Relaxed structures from a DFT study of H at the Σ5 (210)[001] symmetric tilt grain boundary in bcc W

They can include metastable forms and reference structures, such as a clean host or a free molecule. Learned potentials proposed many of the starting structures, and made any amorphous part.

A slab (1 H and 146 W atoms), relaxed in r2SCAN with the first 21 atoms held:
147
Lattice="12.676 0 0 0 7.0861 0 0 0 38.6" pbc="T T F"
W 5.509 6.376 17.733
W 2.324 6.441 17.822
W 8.72 6.402 17.778
W 11.882 6.481 17.849
W 0.792 4.147 18.247
W 3.969 4.187 18.225
W 7.107 4.219 18.223
W 10.26 4.182 18.231
W 5.672 1.766 18.973
W 8.247 1.747 19.135
W 3.168 1.678 19.284
W 10.762 1.746 19.426
W 0.662 1.762 19.589
W 5.533 4.149 20.318
W 2.357 4.187 20.337
W 8.745 4.184 20.334
W 11.898 4.22 20.34
W 4.002 6.439 20.74
W 7.122 6.482 20.714
W 0.82 6.38 20.831
W 10.286 6.406 20.784
H 3.622 3.851 5.468
W 2.356 4.839 6.463
W 11.943 4.959 6.512
W 0.776 2.867 7.118
W 3.876 2.864 7.081
W 10.347 2.901 7.127
W 7.106 2.746 7.162
W 2.348 0.732 7.732
W 5.524 0.796 7.739
W 8.691 0.81 7.739
W 11.829 0.76 7.744
W 0.745 5.704 8.419
W 3.932 5.672 8.37
W 10.277 5.696 8.389
W 7.109 5.749 8.456
W 5.521 3.571 9.09
W 8.689 3.579 9.097
W 2.355 3.544 9.154
W 11.861 3.558 9.159
W 0.772 1.411 9.841
W 3.946 1.417 9.82
W 7.106 1.431 9.843
W 10.267 1.432 9.832
W 5.53 6.38 10.515
W 8.684 6.387 10.517
W 2.362 6.38 10.554
W 11.853 6.382 10.551
W 3.944 4.265 11.243
W 7.107 4.262 11.249
W 0.769 4.273 11.276
W 10.267 4.27 11.257
W 5.52 2.139 11.942
W 8.695 2.142 11.947
W 2.348 2.137 11.966
W 11.864 2.141 11.968
W 7.108 0.011 12.646
W 0.764 0.02 12.692
W 3.928 0.012 12.654
W 10.282 0.02 12.671
W 2.348 4.984 13.395
W 5.521 4.987 13.37
W 8.695 4.991 13.38
W 11.863 4.986 13.4
W 3.936 2.858 14.046
W 7.108 2.859 14.031
W 0.767 2.86 14.089
W 10.278 2.862 14.068
W 2.342 0.715 14.797
W 5.521 0.712 14.758
W 8.702 0.715 14.774
W 11.863 0.721 14.816
W 3.937 5.699 15.517
W 7.109 5.696 15.503
W 10.279 5.71 15.539
W 0.766 5.719 15.571
W 5.536 3.55 16.149
W 2.369 3.56 16.175
W 8.675 3.561 16.161
W 11.854 3.562 16.183
W 3.955 1.411 16.802
W 7.11 1.399 16.758
W 10.229 1.431 16.883
W 0.778 1.457 16.98
W 5.547 1.459 21.583
W 8.775 1.433 21.678
W 2.374 1.416 21.765
W 11.896 1.404 21.804
W 0.793 3.552 22.414
W 3.957 3.566 22.391
W 7.148 3.562 22.376
W 10.329 3.565 22.403
W 2.392 5.704 23.046
W 5.56 5.721 22.994
W 8.724 5.712 23.025
W 11.895 5.7 23.059
W 7.14 0.723 23.748
W 0.807 0.719 23.808
W 3.986 0.719 23.765
W 10.302 0.717 23.786
W 2.392 2.864 24.519
W 5.56 2.863 24.475
W 8.726 2.862 24.493
W 11.895 2.866 24.535
W 0.807 4.993 25.188
W 3.978 4.992 25.174
W 7.14 4.985 25.154
W 10.308 4.994 25.184
W 2.397 0.021 25.909
W 5.563 0.023 25.876
W 8.718 0.023 25.89
W 11.894 0.021 25.919
W 3.98 2.141 26.605
W 7.141 2.146 26.594
W 10.306 2.141 26.612
W 0.807 2.15 26.628
W 2.388 4.277 27.313
W 5.557 4.274 27.294
W 8.726 4.276 27.301
W 11.9 4.276 27.32
W 0.806 6.39 28.036
W 3.966 6.389 28.031
W 7.14 6.386 27.981
W 10.32 6.39 28.038
W 2.385 1.436 28.742
W 5.556 1.413 28.737
W 8.727 1.413 28.741
W 11.903 1.437 28.748
W 7.142 3.547 29.398
W 3.975 3.557 29.416
W 10.311 3.556 29.42
W 0.806 3.601 29.459
W 2.376 5.72 30.174
W 5.563 5.687 30.166
W 8.723 5.688 30.168
W 11.911 5.72 30.177
W 7.144 0.747 30.817
W 0.804 0.827 30.815
W 3.945 0.773 30.846
W 10.341 0.773 30.853
W 2.449 2.911 31.449
W 5.579 2.876 31.483
W 8.706 2.877 31.486
W 11.839 2.911 31.451
W 7.141 4.805 32.107
W 4.057 4.945 32.059
W 10.231 4.945 32.061

A slab (1 H and 145 W atoms), relaxed in r2SCAN with the first 21 atoms held:
146
Lattice="12.676 0 0 0 7.0861 0 0 0 38.6" pbc="T T F"
W 5.509 6.376 17.733
W 2.324 6.441 17.822
W 8.72 6.402 17.778
W 11.882 6.481 17.849
W 0.792 4.147 18.247
W 3.969 4.187 18.225
W 7.107 4.219 18.223
W 10.26 4.182 18.231
W 5.672 1.766 18.973
W 8.247 1.747 19.135
W 3.168 1.678 19.284
W 10.762 1.746 19.426
W 0.662 1.762 19.589
W 5.533 4.149 20.318
W 2.357 4.187 20.337
W 8.745 4.184 20.334
W 11.898 4.22 20.34
W 4.002 6.439 20.74
W 7.122 6.482 20.714
W 0.82 6.38 20.831
W 10.286 6.406 20.784
W 11.865 4.88 6.528
W 0.736 2.86 7.14
W 10.315 2.861 7.138
W 3.918 2.752 7.175
W 7.128 2.751 7.172
H 5.523 6.053 7.199
W 5.524 0.797 7.739
W 11.862 0.784 7.734
W 2.357 0.774 7.774
W 8.692 0.776 7.766
W 0.762 5.665 8.381
W 3.916 5.714 8.429
W 7.132 5.714 8.424
W 10.288 5.665 8.377
W 2.36 3.573 9.116
W 5.523 3.552 9.094
W 8.687 3.573 9.111
W 11.863 3.549 9.168
W 0.775 1.416 9.843
W 7.107 1.419 9.847
W 10.275 1.416 9.838
W 3.938 1.419 9.853
W 2.361 6.377 10.544
W 5.522 6.377 10.506
W 8.686 6.377 10.535
W 11.864 6.38 10.528
W 3.941 4.257 11.25
W 7.104 4.256 11.242
W 0.777 4.265 11.267
W 10.273 4.265 11.26
W 5.522 2.131 11.949
W 2.349 2.139 11.961
W 8.698 2.139 11.954
W 11.864 2.132 11.975
W 7.113 0.005 12.647
W 0.767 0.014 12.686
W 3.928 0.007 12.658
W 10.286 0.012 12.671
W 2.349 4.982 13.395
W 5.522 4.986 13.365
W 8.697 4.984 13.384
W 11.864 4.987 13.395
W 3.935 2.854 14.048
W 7.11 2.856 14.032
W 0.767 2.858 14.087
W 10.279 2.857 14.069
W 2.342 0.713 14.796
W 5.521 0.709 14.761
W 8.703 0.711 14.774
W 11.864 0.717 14.816
W 3.937 5.698 15.516
W 7.109 5.693 15.503
W 10.28 5.707 15.538
W 0.767 5.717 15.569
W 5.535 3.549 16.149
W 2.369 3.559 16.177
W 8.675 3.557 16.163
W 11.855 3.563 16.181
W 3.954 1.41 16.802
W 7.111 1.397 16.759
W 10.231 1.429 16.883
W 0.777 1.456 16.978
W 5.547 1.457 21.582
W 8.775 1.431 21.678
W 2.374 1.414 21.764
W 11.896 1.402 21.804
W 0.793 3.55 22.413
W 3.957 3.564 22.39
W 7.148 3.56 22.375
W 10.329 3.563 22.403
W 2.391 5.702 23.046
W 5.56 5.719 22.994
W 8.724 5.71 23.025
W 11.895 5.697 23.059
W 7.14 0.72 23.747
W 0.807 0.716 23.808
W 3.986 0.717 23.764
W 10.302 0.714 23.786
W 2.392 2.86 24.519
W 5.559 2.86 24.475
W 8.725 2.859 24.493
W 11.895 2.863 24.534
W 0.806 4.989 25.187
W 3.978 4.988 25.173
W 7.14 4.981 25.154
W 10.308 4.99 25.184
W 2.397 0.017 25.909
W 5.563 0.019 25.876
W 8.717 0.018 25.89
W 11.894 0.017 25.918
W 0.806 2.146 26.627
W 3.979 2.136 26.605
W 7.141 2.141 26.594
W 10.305 2.136 26.611
W 2.387 4.272 27.313
W 5.557 4.27 27.294
W 8.725 4.271 27.3
W 11.9 4.271 27.32
W 0.806 6.385 28.035
W 3.965 6.384 28.03
W 7.14 6.381 27.98
W 10.319 6.385 28.038
W 2.384 1.431 28.742
W 5.556 1.407 28.737
W 8.726 1.408 28.741
W 11.903 1.431 28.747
W 7.142 3.541 29.397
W 3.974 3.551 29.415
W 10.311 3.551 29.42
W 0.805 3.595 29.459
W 2.375 5.715 30.174
W 5.562 5.682 30.166
W 8.722 5.682 30.168
W 11.91 5.715 30.177
W 7.143 0.742 30.817
W 0.804 0.821 30.815
W 3.945 0.768 30.845
W 10.34 0.767 30.853
W 2.449 2.905 31.448
W 5.578 2.871 31.483
W 8.705 2.871 31.486
W 11.838 2.905 31.451
W 7.14 4.799 32.107
W 4.056 4.939 32.059
W 10.23 4.939 32.061

A slab (145 W atoms), relaxed in r2SCAN with the first 21 atoms held:
145
Lattice="12.676 0 0 0 7.0861 0 0 0 38.6" pbc="T T F"
W 5.509 6.376 17.733
W 2.324 6.441 17.822
W 8.72 6.402 17.778
W 11.882 6.481 17.849
W 0.791 4.147 18.247
W 3.969 4.187 18.225
W 7.106 4.219 18.223
W 10.26 4.182 18.231
W 5.672 1.766 18.973
W 8.247 1.747 19.134
W 3.168 1.678 19.284
W 10.762 1.746 19.426
W 0.662 1.762 19.588
W 5.532 4.149 20.317
W 2.357 4.187 20.337
W 8.745 4.184 20.334
W 11.898 4.22 20.34
W 4.002 6.439 20.74
W 7.122 6.482 20.714
W 0.82 6.38 20.831
W 10.286 6.406 20.784
W 11.866 4.875 6.52
W 0.737 2.864 7.138
W 10.314 2.865 7.137
W 3.915 2.748 7.179
W 7.13 2.749 7.178
W 5.524 0.794 7.748
W 11.862 0.787 7.734
W 2.356 0.765 7.768
W 8.692 0.767 7.76
W 0.759 5.668 8.374
W 3.931 5.744 8.444
W 7.116 5.745 8.44
W 10.291 5.669 8.371
W 2.361 3.574 9.114
W 5.523 3.57 9.086
W 8.687 3.574 9.108
W 11.863 3.552 9.165
W 0.776 1.419 9.841
W 7.105 1.426 9.848
W 10.274 1.419 9.835
W 3.94 1.426 9.854
W 2.36 6.382 10.541
W 5.522 6.383 10.505
W 8.687 6.382 10.533
W 11.864 6.381 10.526
W 7.104 4.26 11.243
W 0.776 4.267 11.264
W 3.941 4.26 11.25
W 10.273 4.268 11.257
W 5.522 2.135 11.949
W 2.349 2.142 11.961
W 8.699 2.142 11.953
W 11.864 2.135 11.973
W 7.113 0.009 12.648
W 0.767 0.016 12.683
W 3.928 0.01 12.658
W 10.286 0.015 12.668
W 2.349 4.985 13.394
W 5.522 4.989 13.366
W 8.697 4.987 13.383
W 11.864 4.989 13.394
W 3.935 2.857 14.048
W 7.111 2.859 14.032
W 0.767 2.86 14.086
W 10.28 2.859 14.068
W 2.341 0.715 14.796
W 5.521 0.711 14.761
W 8.703 0.713 14.773
W 11.864 0.719 14.815
W 3.937 5.699 15.516
W 7.109 5.694 15.503
W 10.281 5.709 15.537
W 0.767 5.718 15.569
W 5.536 3.55 16.149
W 2.369 3.56 16.177
W 8.676 3.559 16.163
W 11.855 3.565 16.18
W 3.954 1.411 16.801
W 7.111 1.398 16.759
W 10.232 1.43 16.882
W 0.777 1.457 16.977
W 5.547 1.457 21.583
W 8.774 1.431 21.678
W 2.374 1.414 21.764
W 11.896 1.402 21.804
W 0.793 3.55 22.413
W 3.957 3.563 22.39
W 7.147 3.559 22.375
W 10.329 3.562 22.403
W 2.391 5.701 23.047
W 5.56 5.718 22.994
W 8.724 5.709 23.025
W 11.894 5.697 23.059
W 7.14 0.719 23.748
W 0.807 0.714 23.808
W 3.986 0.715 23.765
W 10.302 0.713 23.786
W 2.392 2.859 24.519
W 5.559 2.858 24.475
W 8.725 2.857 24.494
W 11.895 2.862 24.535
W 0.806 4.987 25.188
W 3.978 4.986 25.174
W 7.14 4.98 25.155
W 10.308 4.988 25.184
W 2.397 0.015 25.909
W 5.563 0.017 25.876
W 8.717 0.017 25.891
W 11.894 0.015 25.919
W 0.806 2.144 26.628
W 3.979 2.134 26.605
W 7.141 2.139 26.594
W 10.305 2.134 26.612
W 2.387 4.269 27.313
W 5.557 4.267 27.294
W 8.725 4.269 27.301
W 11.9 4.269 27.32
W 0.806 6.382 28.036
W 3.965 6.381 28.031
W 7.14 6.379 27.981
W 10.319 6.382 28.039
W 2.384 1.429 28.743
W 5.556 1.405 28.737
W 8.726 1.405 28.741
W 11.903 1.429 28.748
W 3.974 3.549 29.416
W 7.141 3.539 29.398
W 10.311 3.548 29.42
W 0.805 3.592 29.459
W 2.375 5.712 30.174
W 5.562 5.679 30.167
W 8.722 5.679 30.169
W 11.91 5.712 30.178
W 7.143 0.739 30.817
W 0.804 0.818 30.816
W 3.944 0.765 30.846
W 10.34 0.764 30.853
W 2.448 2.902 31.449
W 5.578 2.867 31.483
W 8.705 2.868 31.487
W 11.838 2.902 31.452
W 7.14 4.795 32.107
W 4.056 4.936 32.059
W 10.23 4.936 32.062

A slab (1 H and 146 W atoms), relaxed in r2SCAN with the first 21 atoms held:
147
Lattice="12.676 0 0 0 7.0861 0 0 0 38.6" pbc="T T F"
W 5.509 6.376 17.733
W 2.324 6.441 17.822
W 8.72 6.402 17.778
W 11.882 6.481 17.849
W 0.792 4.147 18.247
W 3.969 4.187 18.225
W 7.107 4.219 18.223
W 10.26 4.182 18.231
W 5.672 1.766 18.973
W 8.247 1.747 19.135
W 3.168 1.678 19.284
W 10.762 1.746 19.426
W 0.662 1.762 19.589
W 5.533 4.149 20.318
W 2.357 4.187 20.337
W 8.745 4.184 20.334
W 11.898 4.22 20.34
W 4.002 6.439 20.74
W 7.122 6.482 20.714
W 0.82 6.38 20.831
W 10.286 6.406 20.784
H 8.77 2.059 6.223
W 2.326 4.882 6.5
W 11.904 4.878 6.491
W 7.039 2.736 7.143
W 0.772 2.867 7.107
W 3.891 2.886 7.124
W 10.374 2.897 7.092
W 2.371 0.749 7.745
W 8.683 0.79 7.732
W 11.851 0.748 7.752
W 5.516 0.79 7.75
W 0.772 5.675 8.388
W 3.941 5.679 8.378
W 10.277 5.683 8.364
W 7.114 5.751 8.45
W 5.523 3.577 9.107
W 8.687 3.58 9.096
W 2.354 3.547 9.163
W 11.867 3.555 9.168
W 0.767 1.401 9.837
W 3.945 1.422 9.832
W 7.11 1.431 9.84
W 10.267 1.425 9.82
W 5.532 6.381 10.517
W 8.684 6.39 10.509
W 2.361 6.38 10.552
W 11.846 6.382 10.555
W 10.267 4.269 11.247
W 0.766 4.273 11.272
W 3.943 4.268 11.253
W 7.11 4.262 11.25
W 5.522 2.14 11.944
W 8.697 2.142 11.946
W 2.346 2.137 11.969
W 11.863 2.139 11.968
W 7.112 0.012 12.645
W 0.764 0.019 12.689
W 3.93 0.015 12.658
W 10.285 0.017 12.665
W 2.348 4.984 13.396
W 5.522 4.989 13.373
W 8.697 4.99 13.377
W 11.862 4.985 13.402
W 3.935 2.859 14.048
W 7.109 2.859 14.031
W 0.766 2.859 14.088
W 10.278 2.86 14.065
W 2.341 0.714 14.798
W 5.521 0.713 14.759
W 8.703 0.715 14.774
W 11.863 0.72 14.814
W 3.937 5.699 15.517
W 7.11 5.696 15.503
W 10.28 5.709 15.537
W 0.765 5.718 15.57
W 5.537 3.55 16.15
W 2.369 3.56 16.175
W 8.675 3.562 16.161
W 11.853 3.561 16.184
W 3.955 1.411 16.802
W 7.111 1.4 16.758
W 10.23 1.431 16.882
W 0.778 1.456 16.979
W 5.547 1.458 21.583
W 8.775 1.432 21.678
W 2.374 1.415 21.764
W 11.896 1.403 21.804
W 0.793 3.551 22.413
W 3.957 3.564 22.391
W 7.148 3.561 22.375
W 10.329 3.563 22.403
W 2.391 5.703 23.046
W 5.56 5.72 22.993
W 8.724 5.711 23.025
W 11.895 5.698 23.059
W 7.14 0.722 23.748
W 0.807 0.717 23.808
W 3.986 0.717 23.765
W 10.302 0.715 23.786
W 2.392 2.862 24.519
W 5.56 2.861 24.475
W 8.726 2.86 24.493
W 11.895 2.864 24.535
W 0.806 4.99 25.188
W 3.978 4.989 25.174
W 7.14 4.983 25.154
W 10.308 4.991 25.184
W 2.397 0.019 25.909
W 5.563 0.021 25.876
W 8.717 0.02 25.89
W 11.894 0.018 25.919
W 0.807 2.147 26.628
W 3.98 2.138 26.605
W 7.141 2.143 26.594
W 10.305 2.138 26.612
W 2.388 4.273 27.313
W 5.557 4.271 27.294
W 8.725 4.272 27.3
W 11.9 4.273 27.32
W 0.806 6.386 28.035
W 3.966 6.386 28.031
W 7.14 6.383 27.981
W 10.319 6.386 28.038
W 2.385 1.433 28.742
W 5.556 1.409 28.737
W 8.727 1.41 28.741
W 11.903 1.433 28.748
W 7.142 3.543 29.398
W 3.974 3.553 29.416
W 10.311 3.552 29.42
W 0.805 3.597 29.459
W 2.375 5.717 30.174
W 5.562 5.684 30.166
W 8.722 5.684 30.169
W 11.91 5.716 30.177
W 7.143 0.744 30.817
W 0.804 0.823 30.815
W 3.945 0.77 30.846
W 10.34 0.769 30.853
W 2.449 2.907 31.449
W 5.579 2.873 31.483
W 8.706 2.873 31.486
W 11.839 2.907 31.451
W 7.141 4.801 32.107
W 4.056 4.941 32.059
W 10.231 4.942 32.061

A slab (1 H and 146 W atoms), relaxed in r2SCAN with the first 21 atoms held:
147
Lattice="12.676 0 0 0 7.0861 0 0 0 38.6" pbc="T T F"
W 5.509 6.376 17.733
W 2.324 6.441 17.822
W 8.72 6.402 17.778
W 11.882 6.481 17.849
W 0.792 4.147 18.247
W 3.969 4.187 18.225
W 7.107 4.219 18.223
W 10.26 4.182 18.231
W 5.672 1.766 18.973
W 8.247 1.747 19.135
W 3.168 1.678 19.284
W 10.762 1.746 19.426
W 0.662 1.762 19.589
W 5.533 4.149 20.318
W 2.357 4.187 20.337
W 8.745 4.184 20.334
W 11.898 4.22 20.34
W 4.002 6.439 20.74
W 7.122 6.482 20.714
W 0.82 6.38 20.831
W 10.286 6.406 20.784
H 11.882 6.877 5.967
W 2.319 4.872 6.501
W 11.884 5.035 6.524
W 0.77 2.875 7.102
W 3.876 2.894 7.124
W 10.341 2.886 7.131
W 7.104 2.749 7.168
W 11.841 0.716 7.604
W 5.529 0.791 7.746
W 2.38 0.756 7.764
W 8.691 0.799 7.753
W 0.785 5.675 8.407
W 3.946 5.675 8.37
W 10.268 5.682 8.414
W 7.104 5.747 8.459
W 11.857 3.532 9.144
W 5.529 3.569 9.101
W 8.686 3.566 9.101
W 2.354 3.54 9.163
W 0.768 1.394 9.828
W 3.948 1.417 9.827
W 7.108 1.423 9.849
W 10.266 1.418 9.83
W 5.531 6.379 10.518
W 8.679 6.379 10.527
W 11.85 6.386 10.541
W 2.369 6.375 10.561
W 3.945 4.262 11.247
W 0.767 4.269 11.268
W 7.11 4.255 11.253
W 10.272 4.262 11.253
W 5.521 2.135 11.947
W 8.699 2.137 11.949
W 2.346 2.135 11.967
W 11.866 2.133 11.963
W 7.112 0.005 12.65
W 0.765 0.015 12.688
W 3.928 0.009 12.657
W 10.287 0.011 12.669
W 2.347 4.978 13.397
W 5.522 4.984 13.373
W 8.698 4.984 13.381
W 11.864 4.982 13.396
W 3.935 2.855 14.047
W 7.109 2.855 14.033
W 0.766 2.855 14.086
W 10.28 2.856 14.065
W 2.341 0.711 14.796
W 5.521 0.709 14.761
W 8.703 0.712 14.774
W 11.864 0.716 14.815
W 3.937 5.697 15.518
W 7.111 5.693 15.504
W 10.281 5.706 15.537
W 0.766 5.715 15.569
W 5.536 3.548 16.151
W 2.37 3.557 16.176
W 8.676 3.559 16.162
W 11.854 3.56 16.183
W 3.954 1.41 16.802
W 7.111 1.398 16.758
W 10.23 1.43 16.882
W 0.779 1.455 16.979
W 5.547 1.456 21.582
W 8.775 1.43 21.677
W 2.373 1.413 21.764
W 11.896 1.401 21.804
W 0.793 3.549 22.413
W 3.957 3.562 22.39
W 7.148 3.558 22.375
W 10.329 3.561 22.403
W 2.391 5.7 23.046
W 5.56 5.717 22.993
W 8.724 5.708 23.025
W 11.895 5.696 23.059
W 7.14 0.718 23.747
W 0.807 0.714 23.808
W 3.986 0.714 23.764
W 10.302 0.712 23.786
W 2.392 2.858 24.519
W 5.56 2.857 24.475
W 8.726 2.857 24.493
W 11.895 2.861 24.534
W 0.806 4.986 25.187
W 3.978 4.985 25.173
W 7.14 4.979 25.154
W 10.308 4.987 25.183
W 2.397 0.014 25.908
W 5.563 0.016 25.875
W 8.717 0.015 25.89
W 11.894 0.014 25.918
W 0.807 2.142 26.627
W 3.979 2.133 26.604
W 7.141 2.138 26.594
W 10.305 2.133 26.611
W 2.388 4.268 27.312
W 5.557 4.266 27.294
W 8.725 4.267 27.3
W 11.9 4.268 27.319
W 0.806 6.381 28.035
W 3.966 6.38 28.03
W 7.14 6.378 27.98
W 10.319 6.381 28.038
W 2.385 1.427 28.742
W 5.556 1.403 28.736
W 8.726 1.404 28.74
W 11.903 1.427 28.747
W 3.974 3.547 29.415
W 7.142 3.537 29.397
W 10.311 3.546 29.419
W 0.805 3.591 29.458
W 2.375 5.71 30.173
W 5.562 5.677 30.166
W 8.722 5.678 30.168
W 11.91 5.71 30.176
W 7.143 0.737 30.816
W 0.804 0.817 30.814
W 3.945 0.763 30.845
W 10.34 0.763 30.852
W 2.448 2.9 31.448
W 5.578 2.866 31.482
W 8.706 2.867 31.485
W 11.839 2.901 31.451
W 7.141 4.794 32.106
W 4.056 4.934 32.058
W 10.23 4.935 32.06

A slab (1 H and 145 W atoms), relaxed in r2SCAN with the first 21 atoms held:
146
Lattice="12.676 0 0 0 7.0861 0 0 0 38.6" pbc="T T F"
W 5.509 6.376 17.733
W 2.324 6.441 17.822
W 8.72 6.402 17.778
W 11.882 6.481 17.849
W 0.792 4.147 18.247
W 3.969 4.187 18.225
W 7.107 4.219 18.223
W 10.26 4.182 18.231
W 5.672 1.766 18.973
W 8.247 1.747 19.135
W 3.168 1.678 19.284
W 10.762 1.746 19.426
W 0.662 1.762 19.589
W 5.533 4.149 20.318
W 2.357 4.187 20.337
W 8.745 4.184 20.334
W 11.898 4.22 20.34
W 4.002 6.439 20.74
W 7.122 6.482 20.714
W 0.82 6.38 20.831
W 10.286 6.406 20.784
W 2.315 4.892 6.497
W 11.898 4.892 6.498
W 0.768 2.869 7.104
W 3.87 2.887 7.123
W 10.345 2.886 7.125
W 7.111 2.756 7.166
W 2.369 0.752 7.741
W 5.526 0.809 7.74
W 8.691 0.808 7.743
W 11.845 0.753 7.746
W 0.769 5.679 8.385
W 3.94 5.687 8.372
W 10.276 5.687 8.376
W 7.108 5.758 8.456
W 5.527 3.581 9.097
W 8.689 3.58 9.101
W 2.354 3.549 9.158
W 11.86 3.55 9.161
W 0.769 1.403 9.836
W 3.947 1.426 9.825
W 7.109 1.435 9.846
W 10.268 1.426 9.83
W 2.364 6.383 10.55
W 5.532 6.388 10.513
W 8.686 6.387 10.517
W 11.849 6.383 10.555
W 3.946 4.27 11.245
W 7.109 4.265 11.25
W 0.768 4.276 11.271
W 10.269 4.27 11.253
W 5.522 2.142 11.943
W 8.697 2.143 11.949
W 2.348 2.139 11.965
W 11.865 2.141 11.97
W 7.112 0.013 12.646
W 0.766 0.021 12.688
W 3.929 0.016 12.655
W 10.286 0.019 12.669
W 2.349 4.986 13.394
W 5.522 4.99 13.37
W 8.697 4.991 13.379
W 11.864 4.987 13.402
W 3.935 2.86 14.045
W 7.109 2.861 14.031
W 0.768 2.86 14.087
W 10.279 2.862 14.067
W 2.342 0.715 14.796
W 5.521 0.714 14.758
W 8.703 0.716 14.775
W 11.864 0.721 14.815
W 3.937 5.7 15.516
W 7.11 5.697 15.503
W 10.28 5.71 15.537
W 0.767 5.719 15.569
W 5.536 3.551 16.15
W 2.37 3.561 16.175
W 8.675 3.563 16.162
W 11.854 3.563 16.184
W 3.956 1.412 16.801
W 7.11 1.401 16.758
W 10.23 1.432 16.882
W 0.779 1.456 16.979
W 5.546 1.457 21.584
W 8.775 1.431 21.679
W 2.374 1.412 21.763
W 11.897 1.4 21.803
W 0.793 3.546 22.411
W 3.958 3.564 22.394
W 7.148 3.558 22.374
W 10.329 3.562 22.405
W 2.39 5.699 23.047
W 5.56 5.717 22.994
W 8.724 5.708 23.025
W 11.895 5.694 23.06
W 7.14 0.719 23.748
W 0.807 0.712 23.812
W 3.985 0.712 23.762
W 10.303 0.709 23.783
W 2.391 2.856 24.521
W 5.559 2.857 24.475
W 8.726 2.856 24.493
W 11.895 2.858 24.536
W 7.14 4.979 25.149
W 0.806 4.982 25.184
W 3.977 4.988 25.179
W 10.308 4.989 25.189
W 2.395 0.009 25.91
W 5.563 0.015 25.878
W 8.717 0.014 25.892
W 11.896 0.009 25.92
W 0.806 2.142 26.627
W 3.976 2.126 26.598
W 7.141 2.144 26.596
W 10.309 2.126 26.605
W 2.39 4.265 27.319
W 5.56 4.266 27.289
W 8.722 4.268 27.295
W 11.897 4.264 27.326
W 0.806 6.38 28.023
W 7.14 6.378 27.98
W 3.975 6.379 28.05
W 10.309 6.379 28.058
W 2.388 1.415 28.742
W 5.559 1.419 28.73
W 8.723 1.419 28.734
W 11.899 1.415 28.748
W 3.981 3.543 29.398
W 10.303 3.542 29.403
W 7.142 3.576 29.416
W 0.805 3.583 29.456
W 2.392 5.689 30.186
W 5.556 5.679 30.165
W 8.728 5.679 30.168
W 11.893 5.688 30.189
W 7.142 0.72 30.751
W 0.804 0.783 30.802
W 3.996 0.789 30.853
W 10.289 0.788 30.86
W 2.459 2.866 31.435
W 11.827 2.866 31.438
W 5.612 2.881 31.485
W 8.672 2.88 31.488
W 4.005 4.887 32.028
W 10.28 4.886 32.031
H 7.141 3.287 32.547
